Relaxed crystal structures

AgFeS2 (Pna21), relaxed in r2SCAN:
{"group": "Pna2_1", "cell": {"a": 6.592, "b": 7.832, "c": 6.46}, "sites": [["Ag", "4a", 0.0836, 0.6237, 0], ["Fe", "4a", 0.0722, 0.1245, -0.0065], ["S", "4a", 0.0616, 0.1061, 0.3397], ["S", "4a", 0.1039, 0.6446, 0.3888]]}

NaAgFe2S4 (Pc), relaxed in r2SCAN:
{"group": "Pn", "cell": {"a": 6.452, "b": 6.639, "c": 8.179, "beta": 90.06}, "sites": [["Ag", "2a", 0, 0.8244, 0.624], ["Na", "2a", 0.4958, 0.6721, 0.383], ["Fe", "2a", 1.002, 0.8235, 0.1307], ["Fe", "2a", 0.5048, 0.6863, 0.8809], ["S", "2a", 0.345, 0.8203, 0.097], ["S", "2a", 0.85, 0.7161, 0.9003], ["S", "2a", 0.389, 0.8607, 0.6657], ["S", "2a", 0.9221, 0.6416, 0.3567]]}

NaAgFe2S4 (Pc), relaxed in r2SCAN:
{"group": "Pc", "cell": {"a": 6.644, "b": 8.167, "c": 6.576, "beta": 90.92}, "sites": [["Ag", "2a", 0.812, 0.3412, 0.084], ["Na", "2a", 0.4006, 0.8746, 0.7336], ["Fe", "2a", 0.8305, 0.8766, 0.1012], ["Fe", "2a", 0.0672, 0.6187, 0.9703], ["S", "2a", 0.1619, 0.8571, 0.1009], ["S", "2a", 0.7205, 0.6393, 0.9672], ["S", "2a", 0.1866, 0.4089, 0.1562], ["S", "2a", 0.7005, 0.0865, 0.914]]}

NaAgFe2S4 (Pc), relaxed in r2SCAN:
{"group": "Pc", "cell": {"a": 6.724, "b": 8.249, "c": 6.697, "beta": 90.68}, "sites": [["Ag", "2a", 0.812, 0.3447, 0.084], ["Na", "2a", 0.4012, 0.8882, 0.7327], ["Fe", "2a", 0.8348, 0.8825, 0.1034], ["Fe", "2a", 0.0856, 0.6085, 0.9474], ["S", "2a", 0.1682, 0.8512, 0.0905], ["S", "2a", 0.7357, 0.6401, 0.9609], ["S", "2a", 0.195, 0.3889, 0.1234], ["S", "2a", 0.6968, 0.0918, 0.9179]]}

KAgFe2S4 (Pc), relaxed in r2SCAN:
{"group": "Pn", "cell": {"a": 6.545, "b": 6.583, "c": 8.617, "beta": 89.98}, "sites": [["Ag", "2a", 0, 0.813, 0.624], ["K", "2a", 0.5036, 0.6977, 0.3807], ["Fe", "2a", 0.0052, 0.8234, 0.1313], ["Fe", "2a", 0.5137, 0.7, 0.8827], ["S", "2a", 0.3365, 0.8366, 0.0774], ["S", "2a", 0.8519, 0.7508, 0.9035], ["S", "2a", 0.3786, 0.8709, 0.6861], ["S", "2a", 0.9692, 0.6375, 0.3551]]}

AgFe3S5 (P21), relaxed in r2SCAN:
{"group": "P2_1", "cell": {"a": 6.426, "b": 6.264, "c": 10.046, "beta": 108.92}, "sites": [["Ag", "2a", 0.0383, 0.995, 0.384], ["Fe", "2a", 0.8253, -0.0287, -0.0082], ["Fe", "2a", 0.6221, -0.0103, 0.5993], ["Fe", "2a", 0.2323, -0.0118, 0.809], ["S", "2a", 0.8444, 0.3277, 0.0054], ["S", "2a", 0.444, 0.3589, 0.208], ["S", "2a", 0.0329, 0.3958, 0.3864], ["S", "2a", 0.5919, 0.3411, 0.596], ["S", "2a", 0.2487, 0.3379, 0.8274]]}

Ag2Fe4S7 (P21), relaxed in r2SCAN:
{"group": "P2_1", "cell": {"a": 6.495, "b": 6.327, "c": 13.851, "beta": 103.83}, "sites": [["Ag", "2a", 0.1182, 0, 0.5696], ["Ag", "2a", 0.6899, 0.0114, 0.7249], ["Fe", "2a", 0.8324, 0.9826, 1.0054], ["Fe", "2a", 0.965, 0.9974, 0.2778], ["Fe", "2a", 0.5302, 0.9988, 0.4233], ["Fe", "2a", 0.2646, 0.9842, 0.8679], ["S", "2a", 0.8516, 0.3479, 0.0006], ["S", "2a", 0.4117, 0.3701, 0.1229], ["S", "2a", 0.9438, 0.3516, 0.2693], ["S", "2a", 0.5231, 0.3504, 0.4377], ["S", "2a", 0.1449, 0.3948, 0.5882], ["S", "2a", 0.7048, 0.4032, 0.7136], ["S", "2a", 0.2529, 0.3485, 0.8564]]}

LiAgFe2S4 (Pc), relaxed in r2SCAN:
{"group": "Pn", "cell": {"a": 6.359, "b": 6.556, "c": 7.814, "beta": 89.92}, "sites": [["Ag", "2a", 0, 0.8333, 0.624], ["Li", "2a", 0.4908, 0.6655, 0.3798], ["Fe", "2a", 0.9941, 0.8214, 0.1274], ["Fe", "2a", 0.4937, 0.6746, 0.8776], ["S", "2a", 0.3458, 0.807, 0.1132], ["S", "2a", 0.846, 0.6807, 0.8956], ["S", "2a", 0.3946, 0.8506, 0.6434], ["S", "2a", 0.8784, 0.6477, 0.3574]]}

NaAg2Fe5S9 (P21), relaxed in r2SCAN:
{"group": "P2_1", "cell": {"a": 6.503, "b": 6.35, "c": 18.1, "beta": 100.6}, "sites": [["Ag", "2a", 0.9433, 0.995, 0.2087], ["Ag", "2a", 0.5914, 0.9824, 0.5518], ["Na", "2a", 0.1585, 0.9813, 0.6656], ["Fe", "2a", 0.8295, 0.9798, 0.996], ["Fe", "2a", 0.4774, 0.9903, 0.324], ["Fe", "2a", 0.0432, 0.9822, 0.439], ["Fe", "2a", 0.7211, 0.9961, 0.7875], ["Fe", "2a", 0.2781, 0.997, 0.902], ["S", "2a", 0.8438, 0.3334, 0.0004], ["S", "2a", 0.3979, 0.3733, 0.1104], ["S", "2a", 0.9442, 0.3932, 0.1985], ["S", "2a", 0.4366, 0.3415, 0.3185], ["S", "2a", 0.0586, 0.3237, 0.4649], ["S", "2a", 0.6349, 0.3745, 0.5718], ["S", "2a", 0.1822, 0.4171, 0.6683], ["S", "2a", 0.6934, 0.341, 0.78], ["S", "2a", 0.2843, 0.3438, 0.9079]]}

NaAgFe2S4 (Pc), relaxed in HSE06:
{"group": "Pn", "cell": {"a": 6.507, "b": 6.711, "c": 8.25, "beta": 90.18}, "sites": [["Ag", "2a", 0, 0.8291, 0.624], ["Na", "2a", 0.4973, 0.6711, 0.3835], ["Fe", "2a", 0.0018, 0.822, 0.1307], ["Fe", "2a", 0.5044, 0.6866, 0.8801], ["S", "2a", 0.3462, 0.8164, 0.0986], ["S", "2a", 0.8506, 0.7135, 0.8999], ["S", "2a", 0.3906, 0.8611, 0.6635], ["S", "2a", 0.9213, 0.6415, 0.3568]]}

NaAgFe2S4 (I-4), relaxed in r2SCAN:
{"group": "I-4", "cell": {"a": 5.846, "c": 10.153}, "sites": [["Ag", "2a", 0, 0, 0], ["Na", "2c", 0, 0.5, 0.25], ["Fe", "2b", 0, 0, 0.5], ["Fe", "2d", 0, 0.5, 0.75], ["S", "8g", 0.3077, 0.2393, 0.1186]]}

NaAgFe2S4 (P21), relaxed in r2SCAN:
{"group": "P2_1", "cell": {"a": 6.476, "b": 8.245, "c": 6.584, "beta": 74.14}, "sites": [["Ag", "2a", 0.6167, 0.635, 0.915], ["Na", "2a", 0.3824, 0.4228, 0.5703], ["Fe", "2a", 0.8746, 0.1681, 0.8554], ["Fe", "2a", 0.1159, 0.9041, 0.6602], ["S", "2a", 0.2345, 0.1357, 0.7628], ["S", "2a", 0.7604, 0.9249, 0.7804], ["S", "2a", 0.2586, 0.6993, 0.7985], ["S", "2a", 0.7753, 0.3838, 0.6915]]}

NaAgFe2S4 (P21), relaxed in r2SCAN:
{"group": "P2_1", "cell": {"a": 6.508, "b": 8.437, "c": 6.785, "beta": 84.1}, "sites": [["Ag", "2a", 0.6607, 0.635, 0.8585], ["Na", "2a", 0.3398, 0.3967, 0.6371], ["Fe", "2a", 0.8644, 0.1576, 0.8454], ["Fe", "2a", 0.1317, 0.8803, 0.6647], ["S", "2a", 0.2167, 0.1171, 0.8003], ["S", "2a", 0.782, 0.9105, 0.7323], ["S", "2a", 0.27, 0.6761, 0.8307], ["S", "2a", 0.7681, 0.3756, 0.6706]]}
